Relaxed crystal structures

Sr2CoMoO6 (P21/c), relaxed in r2SCAN+U:
{"group": "P2_1/c", "cell": {"a": 5.608, "b": 5.595, "c": 9.681, "beta": 125.28}, "sites": [["Sr", "4e", 0.2528, 0.0186, 0.7499], ["Co", "2a", 0, 0, 0], ["Mo", "2d", 0.5, 0, 0.5], ["O", "4e", 0.2093, 0.0067, 0.2604], ["O", "4e", 0.2649, 0.7182, 0.0259], ["O", "4e", 0.3115, 0.2373, 0.0274]]}

Sr2CoPoO6 (P21/c), relaxed in r2SCAN+U:
{"group": "P2_1/c", "cell": {"a": 5.744, "b": 5.759, "c": 9.942, "beta": 125.39}, "sites": [["Sr", "4e", 0.2559, 0.0308, 0.7495], ["Co", "2a", 0, 0, 0], ["Po", "2d", 0.5, 0, 0.5], ["O", "4e", 0.181, 0.0161, 0.2517], ["O", "4e", 0.2538, 0.7133, 0.0363], ["O", "4e", 0.3254, 0.2176, 0.0376]]}

Sr3CoPdO5 (C2221), relaxed in r2SCAN+U:
{"group": "C222_1", "cell": {"a": 5.603, "b": 19.695, "c": 5.662}, "sites": [["Sr", "4b", 0, 0.7508, 0.25], ["Sr", "4b", 0, 0.9255, 0.25], ["Sr", "4b", 0, 0.5749, 0.25], ["Co", "4b", 0, 0.3355, 0.25], ["Pd", "4b", 0, 0.1639, 0.25], ["O", "4a", 0.2529, 0, 0], ["O", "8c", 0.2461, 0.3453, 0.0051], ["O", "8c", 0.7579, 0.331, 0.0036]]}

SrCoScO5 (C2/c), relaxed in r2SCAN+U:
{"group": "C2/c", "cell": {"a": 6.929, "b": 9.394, "c": 7.592, "beta": 112.79}, "sites": [["Sr", "4e", 0, 0.1633, 0.25], ["Sc", "4b", 0.5, 0, 0.5], ["Co", "4e", 0, 0.1857, 0.75], ["O", "4e", 0.5, 0.0767, 0.75], ["O", "8f", 0.1892, 0.0649, 0.9052], ["O", "8f", 0.3948, 0.2095, 0.3861]]}
